Relaxed point defects in Ba4GaON3 (Pbca)

Each is one defect in a periodic cell, named by the atoms that it adds and removes. Nearby atoms may have rearranged, and its site needn't be the most stable one. Unless it was free, the lattice is the bulk crystal's, which may come from another functional.

One O vacancy (Ba64Ga16N48O15, charge +2), relaxed in r2SCAN:
143
Lattice="-7.8764 0 7.8645 7.8764 0 7.8645 0 24.7194 0" pbc="T T T"
N -0.509 21.551 1.009
Ba 0.062 1.473 1.113
Ba -1.036 10.864 1.243
N 1.083 15.604 1.171
Ba 0.39 18.819 1.854
Ba -0.359 6.637 2.069
Ba 0.953 23.028 2.497
Ba -0.146 13.845 2.761
N -1.079 3.192 2.883
N 0.586 9.221 2.852
Ba 1.615 3.761 3.691
Ba 2.406 16.005 3.676
N -2.443 6.105 3.794
O -1.948 11.653 3.775
Ga -1.606 16.553 3.789
O -1.891 24.04 3.76
Ga -2.331 4.247 3.867
N -1.493 18.426 3.854
N 1.522 6.286 4.018
N 2.405 18.649 4.011
Ga 1.625 8.163 4.073
O 2.014 13.095 4.066
Ga 2.307 20.515 4.054
Ba -2.384 8.755 4.158
Ba -1.545 20.986 4.233
N 4.348 3.062 4.911
N -0.563 15.473 4.994
Ba -4.06 23.233 5.043
N -3.38 3.213 5.119
N -5.028 9.101 5.106
N 2.86 9.136 5.128
Ba 0.179 10.901 5.095
N 1.121 21.556 5.127
Ba -2.876 13.876 5.173
Ba 4.979 13.877 5.158
Ba 3.834 23.175 5.161
Ba -1.221 1.618 5.31
Ba 3.561 5.817 5.848
Ba -4.341 5.936 5.8
Ba 0.388 18.087 5.805
Ba -0.378 5.834 5.99
Ba -3.546 18.103 5.97
Ba 4.318 18.135 5.962
Ba 1.07 13.897 6.605
N 5.1 21.533 6.643
Ba -5.034 1.506 6.662
N -1.071 9.165 6.661
Ba -3.789 10.891 6.695
Ba 4.095 10.899 6.708
N -2.802 21.511 6.696
Ba -0.153 23.221 6.685
N 0.507 3.105 6.837
N -4.507 15.485 6.771
N 3.383 15.481 6.78
Ba 3.1 1.546 6.927
Ba -5.465 20.982 7.534
Ba -6.345 8.734 7.615
Ba 1.532 8.717 7.614
Ba 2.381 21.008 7.62
Ga -2.309 8.197 7.722
Ga 5.552 8.196 7.748
O -1.988 13.063 7.703
O 5.916 13.079 7.713
N 6.361 18.626 7.743
Ga -1.577 20.478 7.731
Ga 6.3 20.482 7.683
O 5.633 0.854 7.809
N -2.426 6.331 7.779
N 5.435 6.33 7.792
N -1.507 18.613 7.758
O -2.177 0.819 7.911
N 1.5 6.067 7.948
N -5.429 18.437 7.918
N 2.458 18.433 7.933
Ga -6.289 4.201 8.024
Ga 1.584 4.201 8.005
N -6.348 6.071 7.957
O -5.932 11.641 8.005
O 1.94 11.637 8.01
Ga -5.542 16.563 7.978
Ga 2.35 16.56 7.987
O 2.012 24.013 7.953
Ba -2.461 3.79 8.068
Ba -1.564 15.982 8.097
Ba 6.312 15.974 8.077
O -6.116 24.123 8.065
Ba 5.55 3.825 8.309
N -3.37 9.261 8.922
N 4.507 9.268 8.95
N -0.52 21.555 8.94
Ba 0.113 1.485 9.013
Ba -4.114 13.83 9.016
Ba 3.781 13.821 9.032
N 1.09 15.595 9.037
N -5.095 3.163 9.086
N 2.84 3.218 9.072
Ba -1.055 10.849 9.11
Ba 5.025 23.151 9.127
Ba -2.861 23.09 9.153
Ba 3.531 6.636 9.749
Ba -4.312 6.651 9.742
Ba 0.398 18.808 9.714
Ba -0.396 6.578 9.923
Ba -3.563 18.896 9.915
Ba 4.347 18.876 9.908
Ba -3.507 1.482 10.413
Ba 2.863 10.822 10.536
Ba 1.118 23.19 10.5
N -1.186 3.145 10.619
Ba -4.967 10.835 10.552
Ba -0.151 13.848 10.619
N -2.857 15.576 10.601
N 5.028 15.581 10.597
Ba 4.148 1.487 10.659
N 0.551 9.209 10.715
N -4.534 21.584 10.689
N 3.431 21.582 10.695
Ba 2.418 15.994 11.542
Ba 1.541 3.652 11.569
O -1.986 11.63 11.65
Ga -2.413 4.189 11.653
N -2.45 6.049 11.723
Ga -1.618 16.556 11.653
N -1.503 18.429 11.706
O -1.99 24.047 11.702
N 1.476 6.254 11.873
Ga 1.582 8.138 11.929
O 1.98 13.072 11.929
N 2.432 18.636 11.861
Ga 2.353 20.501 11.879
O 2.11 0.619 11.982
Ba -1.47 21.001 11.983
Ba -2.379 8.706 12.072
Ba 0.153 10.896 12.948
N -0.564 15.48 12.85
N 1.141 21.525 12.931
Ba -1.173 1.593 13.139
Ba 0.39 18.088 13.65
Ba -0.39 5.818 13.862
Ba -0.142 23.218 14.419
N -1.082 9.161 14.548
Ba 1.056 13.891 14.461
N 0.449 3.147 14.721

One O vacancy (Ba64Ga16N48O15, charge +1, atomic moments summing to 0.2 μB), relaxed in r2SCAN:
143
Lattice="-7.8764 0 7.8645 7.8764 0 7.8645 0 24.7194 0" pbc="T T T"
N -0.532 21.554 1.023
Ba 0.07 1.462 1.161
Ba -1.034 10.858 1.244
N 1.089 15.587 1.166
Ba 0.389 18.865 1.847
Ba -0.363 6.607 2.078
Ba 1.023 23.036 2.509
Ba -0.147 13.843 2.767
N -1.098 3.21 2.854
N 0.579 9.223 2.851
Ba 1.618 3.715 3.693
Ba 2.402 16.006 3.664
O -1.998 24.051 3.749
N -2.445 6.12 3.819
O -1.94 11.679 3.758
Ga -1.599 16.562 3.787
N -1.493 18.436 3.843
Ga -2.344 4.253 3.855
N 1.524 6.286 4.029
N 2.429 18.626 3.997
Ga 2.326 20.494 4.048
Ga 1.621 8.161 4.074
O 2.009 13.093 4.07
Ba -2.385 8.747 4.165
Ba -1.563 21.02 4.208
N 4.404 3.109 4.973
N -0.557 15.486 4.997
N -3.397 3.212 5.094
N -5.037 9.124 5.111
N 2.85 9.159 5.12
Ba 0.172 10.903 5.091
N 1.113 21.506 5.114
Ba -4.106 23.237 5.055
Ba 3.828 23.187 5.106
Ba -2.875 13.882 5.175
Ba 4.988 13.88 5.161
Ba -1.191 1.605 5.3
Ba 3.563 5.805 5.846
Ba -4.338 5.905 5.813
Ba 0.394 18.125 5.793
Ba -0.379 5.819 5.989
Ba -3.543 18.105 5.968
Ba 4.327 18.129 5.963
Ba 1.072 13.898 6.6
N 5.074 21.508 6.636
Ba -5.023 1.515 6.666
N -1.085 9.18 6.667
Ba -3.801 10.896 6.7
Ba 4.092 10.898 6.71
N -2.81 21.513 6.682
Ba -0.104 23.229 6.656
N -4.502 15.482 6.77
N 3.388 15.476 6.779
Ba 3.075 1.526 6.885
N 0.453 3.127 6.881
Ba -5.459 20.995 7.538
Ba -6.349 8.716 7.617
Ba 1.532 8.707 7.606
Ba 2.413 21.021 7.612
Ga -2.316 8.198 7.728
O -1.98 13.066 7.697
O 5.917 13.073 7.705
N 6.365 18.618 7.749
Ga -1.579 20.493 7.719
Ga 6.283 20.486 7.692
O 5.651 0.838 7.803
N -2.424 6.333 7.788
N 5.442 6.325 7.801
Ga 5.552 8.191 7.752
N -1.502 18.621 7.756
O -2.186 0.818 7.931
N 1.509 6.08 7.939
N -5.431 18.433 7.915
N 2.455 18.429 7.926
Ga -6.289 4.201 8.026
Ga 1.572 4.206 8.016
N -6.358 6.074 7.953
O -5.943 11.648 8.005
O 1.947 11.654 8.017
Ga -5.543 16.56 7.975
Ga 2.346 16.557 7.981
O 2.018 23.986 7.999
O -6.058 24.065 8.018
Ba -2.427 3.766 8.088
Ba -1.543 15.992 8.096
Ba 6.323 15.988 8.087
Ba 5.532 3.783 8.265
N -3.38 9.268 8.925
N 4.5 9.27 8.948
N -0.527 21.565 8.932
Ba 0.101 1.486 9.043
Ba -4.1 13.833 9.014
Ba 3.789 13.826 9.028
N 1.096 15.582 9.034
N -5.079 3.183 9.086
N 2.822 3.214 9.071
Ba -1.055 10.848 9.111
Ba -2.845 23.113 9.126
Ba 5.005 23.156 9.125
Ba -4.319 6.634 9.743
Ba 3.532 6.626 9.75
Ba 0.402 18.859 9.71
Ba -0.392 6.57 9.928
Ba -3.552 18.896 9.9
Ba 4.344 18.879 9.907
Ba -3.561 1.488 10.452
Ba -4.981 10.838 10.544
Ba 2.858 10.823 10.533
Ba 1.093 23.179 10.503
N -1.158 3.167 10.647
Ba -0.149 13.84 10.625
N -2.846 15.569 10.594
N 5.036 15.58 10.599
Ba 4.136 1.482 10.666
N 0.551 9.215 10.715
N -4.51 21.565 10.686
N 3.408 21.564 10.692
Ba 2.406 15.997 11.536
Ba 1.555 3.649 11.574
O -1.973 11.652 11.637
Ga -1.609 16.555 11.646
Ga -2.387 4.205 11.674
N -2.448 6.074 11.716
N -1.496 18.426 11.695
O -1.951 24.015 11.68
N 1.481 6.263 11.885
Ga 1.584 8.144 11.934
O 1.985 13.068 11.937
N 2.436 18.621 11.864
Ga 2.346 20.489 11.886
O 2.069 0.633 11.991
Ba -1.492 21.005 11.999
Ba -2.386 8.704 12.068
N -0.559 15.481 12.852
N 1.126 21.502 12.943
Ba 0.15 10.895 12.951
Ba -1.146 1.585 13.134
Ba 0.389 18.107 13.65
Ba -0.393 5.801 13.868
Ba -0.151 23.215 14.439
N -1.091 9.168 14.549
Ba 1.054 13.891 14.462
N 0.469 3.133 14.725

One N vacancy (Ba64Ga16N47O16, charge +3), relaxed in r2SCAN:
143
Lattice="-7.8764 0 7.8645 7.8764 0 7.8645 0 24.7194 0" pbc="T T T"
N -0.326 21.579 1.015
Ba -1.308 10.779 1.39
Ba 0.572 18.902 1.798
Ba -0.319 1.061 1.924
Ba -0.587 6.362 2.168
Ba 1.454 22.973 2.488
Ba -0.068 13.844 2.645
N -1.235 3.276 2.745
N 0.323 9.166 2.882
Ba 2.881 11.07 2.957
O -2.112 24.428 3.414
Ba 2.487 15.955 3.692
Ga -1.455 16.589 3.729
N -1.348 18.467 3.741
N 1.565 6.274 3.831
Ga 1.565 8.164 3.939
Ba -2.842 8.655 3.923
O 1.732 0.751 4.017
Ba 1.267 3.645 4.019
Ga -2.332 4.179 3.986
N -2.423 6.054 4.025
O -2.375 11.44 3.982
N 2.595 18.565 4.006
Ga 2.565 20.428 4.031
Ba -1.418 21.024 3.963
O 1.879 13.079 4.149
N -0.479 15.542 5
N 1.324 21.483 5.021
Ba -3.977 23.213 4.972
N -3.504 3.144 5.086
N 4.371 3.157 5.103
Ba 3.908 23.238 5.101
N 2.591 9.159 5.206
Ba -0.05 10.722 5.198
Ba 5.129 13.93 5.22
Ba -2.748 13.978 5.151
N -5.281 9.209 5.294
Ba -1.292 1.446 5.384
Ba 0.493 18.203 5.737
Ba -4.429 5.756 5.827
Ba 3.415 5.834 5.91
Ba -3.407 18.035 5.897
Ba 4.464 18.032 5.94
Ba -0.51 6.621 6.045
Ba -3.717 10.949 6.496
N -2.577 21.61 6.463
Ba 0.156 23.167 6.535
Ba 1.043 13.819 6.599
N 5.263 21.551 6.586
Ba 2.732 1.549 6.654
Ba 4.069 10.907 6.656
Ba -4.909 1.399 6.774
N 0.315 3.108 6.756
N 6.555 9.144 6.836
N -1.406 9.208 6.848
N -4.39 15.416 6.76
N 3.458 15.429 6.758
Ba -5.198 20.938 7.391
Ba 2.628 20.927 7.538
O 6.194 0.678 7.601
Ga -1.45 20.578 7.606
O -2.339 0.915 7.74
N -2.64 6.304 7.746
O 6.004 13.002 7.715
O -1.788 13.058 7.713
N -1.433 18.712 7.731
Ga 6.421 20.529 7.709
Ba 5.696 3.507 7.786
N 5.416 6.21 7.837
N -5.316 18.372 7.832
N 6.471 18.659 7.762
Ga 1.319 4.204 7.941
Ga 5.354 8.095 7.904
Ga -2.649 8.17 7.871
Ga -5.447 16.515 7.939
Ga 2.385 16.517 7.924
N 2.519 18.376 7.857
O -5.463 23.783 7.904
O 2.344 23.896 7.882
Ba -2.224 3.758 7.959
N 1.361 6.088 7.956
Ba 1.775 8.806 8.019
Ga -6.496 3.864 8.058
Ba -6.172 9.168 8.096
Ba 6.498 16.048 8.066
Ba -1.407 16.087 8.075
O -5.83 11.663 8.159
O 2.049 11.704 8.16
N -0.33 21.648 8.774
Ba -3.969 13.84 8.933
Ba 4.955 23.256 8.914
N 2.518 3.191 9.043
Ba 3.864 13.884 8.961
N -6.668 15.55 9.037
N 1.168 15.561 9.034
Ba -2.803 23.216 8.985
N -5.127 3.434 9.09
N 4.299 9.12 9.104
Ba -0.065 1.438 9.213
N -3.607 9.076 9.227
Ba -1.239 10.771 9.181
Ba 3.426 5.804 9.743
Ba 0.503 18.966 9.663
Ba -3.424 18.813 9.845
Ba -4.276 6.091 9.923
Ba -0.452 6.687 9.94
Ba 4.444 18.756 9.856
Ba 1.255 23.073 10.377
Ba -0.098 13.833 10.497
N -2.698 15.539 10.573
N 5.149 15.602 10.575
N 3.548 21.528 10.591
Ba -3.879 1.57 10.665
Ba 3.801 1.597 10.714
N -1.252 3.189 10.665
Ba 2.741 11.054 10.682
N -4.233 21.466 10.682
N 0.391 9.28 10.797
O -2.117 24.292 11.423
Ba 2.434 15.986 11.515
Ga -1.474 16.561 11.618
N -1.361 18.436 11.616
Ba 1.211 3.75 11.779
N 1.56 6.361 11.765
Ga 2.504 20.473 11.823
Ga -2.325 4.182 11.88
N -2.363 6.07 11.891
Ga 1.583 8.232 11.891
Ba -2.748 8.73 11.917
O -2.401 11.463 11.86
N 2.578 18.609 11.866
O 1.944 13.141 11.969
Ba -1.461 21.015 11.975
O 1.658 0.831 12.099
N 1.279 21.521 12.843
N -0.483 15.526 12.901
Ba -1.001 1.298 12.952
Ba -0.074 10.783 13.106
Ba 0.491 18.19 13.61
Ba -0.525 6.522 13.828
Ba 1.126 13.847 14.417
N 0.365 3.885 14.485
Ba 0.105 23.195 14.604

One N vacancy (Ba64Ga16N47O16, charge +1), relaxed in r2SCAN:
143
Lattice="-7.8764 0 7.8645 7.8764 0 7.8645 0 24.7194 0" pbc="T T T"
Ba 0.181 1.484 1.139
N -0.562 21.586 1.074
N 1.11 15.55 1.189
Ba -1.083 10.831 1.268
Ba 0.382 18.945 1.875
Ba -0.436 6.503 2.1
N -1.08 3.226 2.731
Ba 1.056 23.184 2.671
N 0.558 9.192 2.816
Ba -0.16 13.852 2.777
Ba 1.55 3.64 3.669
Ba 2.402 16.038 3.684
Ga -2.306 4.199 3.791
N -2.395 6.085 3.847
O -2.007 11.601 3.823
Ga -1.602 16.579 3.8
N -1.508 18.448 3.843
O -1.988 24.029 3.767
N 1.53 6.253 3.967
Ga 1.609 8.132 4.025
N 2.44 18.632 4.009
O 1.956 0.729 4.08
O 1.934 13.02 4.096
Ga 2.335 20.507 4.059
Ba -2.409 8.716 4.178
Ba -1.548 21.064 4.191
N -3.363 3.152 5.002
N 4.494 3.156 5.012
N -0.553 15.5 5.01
N -5.023 9.135 5.148
N 2.823 9.14 5.093
Ba 0.155 10.87 5.096
N 1.101 21.495 5.114
Ba 3.785 23.232 5.093
Ba -4.097 23.251 5.107
Ba -1.038 1.517 5.177
Ba -2.875 13.915 5.191
Ba 5.007 13.893 5.204
Ba -4.258 5.783 5.745
Ba 3.544 5.803 5.816
Ba 0.387 18.178 5.801
Ba -0.372 5.799 6.001
Ba -3.556 18.156 5.991
Ba 4.325 18.166 5.99
Ba 2.876 1.536 6.599
Ba -5.015 1.572 6.608
Ba 1.059 13.892 6.604
N -1.133 9.141 6.695
Ba -3.719 10.903 6.671
Ba 4.087 10.877 6.72
N -2.848 21.5 6.682
N 5.037 21.496 6.674
Ba -0.153 23.237 6.712
N 0.571 3.159 6.781
N -4.492 15.484 6.795
N 3.382 15.493 6.783
Ba 1.534 8.712 7.601
Ba -5.479 21.048 7.605
Ba 2.405 21.055 7.604
O -1.913 0.689 7.692
O 5.927 0.724 7.683
Ga -2.364 8.131 7.739
Ba -6.292 8.866 7.72
O -1.987 13.03 7.721
O 5.858 13.018 7.698
Ga -1.61 20.509 7.732
Ga 6.27 20.506 7.731
N -2.469 6.255 7.775
N 5.481 6.252 7.807
Ga 5.563 8.13 7.762
N -1.505 18.637 7.78
N 6.376 18.632 7.782
N 1.516 6.106 7.936
O -6.011 11.473 7.926
N 2.429 18.444 7.948
Ga 1.614 4.224 7.996
Ga -6.283 4.288 8.015
O 1.955 11.631 8.02
Ga -5.546 16.564 8.001
Ga 2.333 16.572 7.989
N -5.449 18.434 7.951
O -5.933 24.047 8.019
O 1.967 24.033 8.028
Ba -2.382 3.628 8.102
Ba 5.487 3.625 8.085
Ba -1.518 16.049 8.117
Ba 6.338 16.036 8.129
N 4.484 9.203 8.936
N -0.56 21.583 8.941
Ba 0.188 1.482 9.035
N -5.018 3.194 8.982
N 2.85 3.244 9.049
N -3.408 9.186 8.967
Ba 3.775 13.85 9.034
Ba -4.072 13.857 9.045
N 1.112 15.565 9.049
Ba -1.066 10.801 9.143
Ba -2.874 23.185 9.118
Ba 4.995 23.189 9.126
Ba 3.544 6.532 9.729
Ba 0.384 18.942 9.738
Ba -4.268 6.516 9.784
Ba -0.364 6.563 9.919
Ba -3.552 18.936 9.92
Ba 4.323 18.938 9.921
Ba 2.861 10.825 10.547
Ba 1.059 23.183 10.544
Ba -3.785 1.471 10.631
Ba 4.082 1.487 10.63
N -1.1 3.229 10.614
Ba -4.951 10.842 10.608
Ba -0.151 13.839 10.616
N -2.818 15.553 10.606
N 5.046 15.569 10.617
N -4.499 21.586 10.714
N 3.385 21.589 10.724
N 0.557 9.211 10.751
Ba 2.396 16.049 11.528
Ba 1.512 3.645 11.581
O -1.981 24.026 11.628
Ga -2.335 4.211 11.664
N -2.433 6.097 11.704
O -2.039 11.589 11.671
Ga -1.597 16.564 11.665
N -1.505 18.433 11.709
O 1.932 0.739 11.914
N 1.503 6.273 11.93
N 2.437 18.637 11.878
Ga 2.338 20.511 11.929
Ga 1.615 8.147 11.963
O 1.935 13.033 11.964
Ba -1.537 21.049 12.049
Ba -2.39 8.726 12.069
N -0.545 15.484 12.872
Ba -1.054 1.522 13.033
Ba 0.169 10.883 12.991
N 1.099 21.501 12.98
Ba 0.387 18.161 13.671
Ba -0.431 5.865 13.816
Ba 1.069 13.903 14.454
N 0.588 3.211 14.601
N -1.039 9.084 14.588
Ba -0.161 23.235 14.564

One N vacancy (Ba64Ga16N47O16, charge -1), loosely relaxed in r2SCAN:
143
Lattice="-7.8764 0 7.8645 7.8764 0 7.8645 0 24.7194 0" pbc="T T T"
N -0.556 21.576 1.08
Ba 0.18 1.534 1.169
N 1.111 15.551 1.181
Ba -1.097 10.844 1.272
Ba 0.387 18.943 1.877
Ba -0.437 6.419 2.111
N -1.172 3.184 2.704
Ba 1.067 23.196 2.665
N 0.563 9.207 2.789
Ba -0.163 13.84 2.79
Ba 1.495 3.645 3.7
Ba 2.409 16.023 3.682
Ga -2.323 4.2 3.814
O -1.929 11.689 3.777
Ga -1.598 16.58 3.811
O -1.939 23.985 3.794
N -2.37 6.09 3.881
N 1.562 6.252 3.936
N -1.504 18.452 3.851
Ga 1.594 8.134 4.023
N 2.448 18.627 4.006
O 2.039 0.628 4.128
Ba -2.43 8.709 4.115
O 2.004 13.084 4.064
Ga 2.344 20.505 4.056
Ba -1.542 21.085 4.188
N -0.548 15.504 5.019
N -3.359 3.161 5.06
N 4.488 3.155 5.053
N 2.752 9.175 5.135
Ba 0.146 10.838 5.123
N 1.103 21.485 5.106
Ba 3.793 23.25 5.09
Ba -4.1 23.27 5.102
Ba -1.098 1.534 5.223
N -5.087 9.16 5.168
Ba -2.889 13.898 5.191
Ba 5.008 13.875 5.195
Ba -4.263 5.899 5.735
Ba 3.533 5.893 5.797
Ba 0.395 18.189 5.799
Ba -0.385 5.845 6.01
Ba -3.553 18.162 5.994
Ba 4.332 18.173 5.992
Ba 2.838 1.542 6.581
Ba -5.067 1.572 6.59
N -1.207 9.183 6.646
Ba 1.078 13.886 6.598
Ba 4.084 10.827 6.702
Ba -3.756 10.866 6.664
N -2.843 21.491 6.686
N 5.04 21.483 6.683
Ba -0.135 23.256 6.712
N 0.571 3.155 6.755
N -4.486 15.485 6.799
N 3.386 15.498 6.774
Ba 1.469 8.705 7.65
Ba -5.472 21.075 7.605
Ba 2.414 21.077 7.607
O -1.852 0.625 7.69
O 5.977 0.652 7.666
Ba -6.353 8.836 7.715
O -1.965 13.055 7.723
O 5.925 13.083 7.705
Ga -1.602 20.504 7.731
Ga 6.278 20.501 7.736
N -2.425 6.267 7.821
N 5.516 6.254 7.845
Ga -2.364 8.144 7.756
Ga 5.562 8.135 7.773
N -1.5 18.627 7.783
N 6.383 18.624 7.785
N 1.546 6.113 7.903
O -6.036 11.488 7.948
N 2.433 18.445 7.948
Ba 5.474 3.649 8.039
Ga 1.616 4.227 7.975
Ga -6.273 4.263 8.001
O 2.026 11.711 8.049
Ga -5.542 16.564 7.998
Ga 2.338 16.573 7.983
N -5.447 18.436 7.951
O -5.872 23.977 7.99
O 2.032 23.975 8.004
Ba -2.493 3.646 8.084
Ba -1.509 16.024 8.104
Ba 6.345 16.017 8.131
N -0.551 21.572 8.939
N -3.421 9.212 8.983
N 4.493 9.219 8.967
Ba 3.789 13.833 9.027
N 1.116 15.565 9.036
Ba 0.171 1.54 9.062
N -5.123 3.102 9.06
N 2.802 3.23 9.079
Ba -4.061 13.843 9.06
Ba -2.863 23.195 9.118
Ba 5.001 23.201 9.124
Ba -1.12 10.809 9.16
Ba 3.539 6.461 9.718
Ba 0.388 18.936 9.738
Ba -4.3 6.449 9.756
Ba -0.383 6.459 9.932
Ba -3.544 18.935 9.919
Ba 4.332 18.932 9.925
Ba 2.832 10.821 10.517
Ba 1.061 23.199 10.542
Ba -3.78 1.51 10.628
Ba 4.096 1.531 10.6
N -1.157 3.22 10.579
Ba -5.039 10.828 10.557
Ba -0.142 13.821 10.625
N -2.81 15.552 10.605
N 5.051 15.577 10.625
N 0.567 9.211 10.691
N -4.491 21.577 10.709
N 3.391 21.579 10.72
Ba 2.403 16.026 11.526
Ba 1.473 3.656 11.644
O -1.944 11.679 11.622
Ga -2.343 4.224 11.69
Ga -1.592 16.561 11.666
N -1.503 18.431 11.712
O -1.906 23.952 11.659
N -2.406 6.12 11.752
O 2.03 0.664 11.929
N 1.525 6.271 11.903
Ga 1.605 8.147 11.927
O 2.009 13.087 11.949
N 2.442 18.631 11.876
Ga 2.344 20.508 11.926
Ba -2.452 8.717 12.009
Ba -1.53 21.067 12.051
N -0.538 15.484 12.871
Ba 0.164 10.849 13
N 1.1 21.492 12.972
Ba -1.11 1.539 13.07
Ba 0.394 18.166 13.669
Ba -0.426 5.918 13.839
N -1.118 9.134 14.528
Ba 1.063 13.889 14.461
N 0.585 3.172 14.564
Ba -0.158 23.255 14.565

One N vacancy (Ba64Ga16N47O16, charge +2, atomic moments summing to 0.5 μB), loosely relaxed in r2SCAN:
143
Lattice="-7.8764 0 7.8645 7.8764 0 7.8645 0 24.7194 0" pbc="T T T"
N -0.369 21.58 1.003
Ba -1.303 10.751 1.423
Ba -0.261 1.129 1.787
Ba 0.547 18.92 1.803
Ba -0.558 6.448 2.19
Ba 1.399 23.021 2.506
N -1.267 3.238 2.729
Ba -0.053 13.836 2.651
N 0.37 9.183 2.895
Ba 2.887 11.053 2.968
O -2.075 24.393 3.419
Ba 2.489 15.966 3.69
Ga -1.474 16.596 3.736
N -1.374 18.476 3.762
O 1.722 0.776 3.927
N 1.592 6.287 3.873
Ba 1.224 3.64 3.974
Ga -2.341 4.157 3.972
Ga 1.592 8.17 3.978
Ba -2.864 8.625 3.992
O -2.33 11.443 3.981
N 2.566 18.575 4.019
Ga 2.516 20.44 4.027
Ba -1.446 21.052 3.987
N -2.399 6.03 4.071
O 1.937 13.128 4.139
N -3.545 3.102 5.027
N -0.483 15.536 4.989
N 1.277 21.493 5.025
Ba -3.98 23.264 5.027
N 4.385 3.146 5.057
Ba -2.789 13.962 5.127
Ba 3.869 23.248 5.117
N 2.607 9.182 5.235
Ba -0.039 10.696 5.225
Ba 5.12 13.918 5.212
Ba -1.278 1.448 5.346
N -5.273 9.246 5.302
Ba 0.469 18.206 5.744
Ba -4.384 5.711 5.864
Ba 3.458 5.786 5.909
Ba -3.429 18.064 5.903
Ba 4.448 18.076 5.949
Ba -0.468 6.576 6.058
N -2.626 21.595 6.478
Ba 2.78 1.575 6.64
Ba -3.679 10.938 6.552
Ba 1.047 13.823 6.585
N 5.217 21.511 6.58
Ba 0.107 23.206 6.583
N 0.369 3.175 6.661
Ba 4.086 10.891 6.682
Ba -5.016 1.54 6.806
N 6.571 9.105 6.834
N -4.396 15.433 6.767
N 3.445 15.452 6.751
N -1.383 9.184 6.853
Ba -5.243 20.966 7.425
Ba 2.58 20.953 7.514
O 6.017 0.656 7.593
Ga -1.488 20.568 7.614
O -2.222 0.863 7.719
O -1.807 13.043 7.707
O 5.975 12.979 7.709
N -1.454 18.701 7.742
Ga 6.399 20.514 7.694
Ba 5.769 3.517 7.797
N -2.58 6.281 7.798
N -5.334 18.389 7.849
N 6.463 18.643 7.77
Ga 1.357 4.212 7.904
N 5.429 6.2 7.863
Ga -2.612 8.147 7.899
Ga 5.357 8.083 7.911
Ga -5.457 16.53 7.945
Ga 2.378 16.537 7.924
N 2.507 18.396 7.882
O -5.545 23.829 7.889
O 2.308 23.896 7.867
Ba -2.192 3.704 7.962
N 1.398 6.098 7.994
Ba 1.787 8.768 8.03
Ga -6.502 4.086 8.05
Ba -6.15 9.136 8.106
Ba 6.47 16.044 8.08
Ba -1.438 16.08 8.079
O -5.813 11.677 8.162
O 2.063 11.722 8.181
N -0.381 21.641 8.78
N -5.033 3.387 8.933
Ba -3.979 13.826 8.947
Ba 4.955 23.238 8.943
N 2.589 3.191 8.953
Ba 3.844 13.861 8.965
N -6.678 15.545 9.022
N 1.156 15.561 9.012
Ba -2.822 23.26 8.998
N 4.324 9.115 9.127
N -3.582 9.108 9.213
Ba -1.226 10.753 9.212
Ba 0.061 1.462 9.251
Ba 0.479 18.982 9.672
Ba 3.464 5.771 9.765
Ba -4.297 6.007 9.895
Ba -3.447 18.822 9.863
Ba 4.427 18.82 9.864
Ba -0.434 6.636 9.981
Ba 1.216 23.097 10.403
Ba -0.074 13.831 10.51
Ba -3.884 1.593 10.624
Ba 3.838 1.592 10.615
N -1.228 3.223 10.62
N -2.7 15.541 10.578
N 5.147 15.603 10.571
N 3.53 21.556 10.63
Ba 2.772 11.039 10.713
N -4.298 21.468 10.659
N 0.402 9.272 10.814
O -2.155 24.222 11.446
Ba 2.438 16.034 11.485
Ga -1.479 16.562 11.623
N -1.377 18.44 11.638
O 1.528 0.845 11.702
Ba 1.238 3.711 11.817
N 1.596 6.359 11.826
Ga -2.291 4.184 11.86
N -2.324 6.067 11.944
Ga 1.591 8.231 11.923
Ba -2.756 8.686 11.928
O -2.361 11.467 11.861
O 2.055 13.222 11.923
N 2.561 18.643 11.873
Ga 2.481 20.507 11.854
Ba -1.487 21.044 11.972
Ba -1.048 1.326 12.941
N -0.465 15.514 12.881
N 1.242 21.546 12.867
Ba -0.079 10.745 13.152
Ba 0.484 18.201 13.615
Ba -0.466 6.479 13.892
Ba 1.162 13.854 14.385
N 0.468 3.408 14.462
Ba 0.039 23.209 14.609
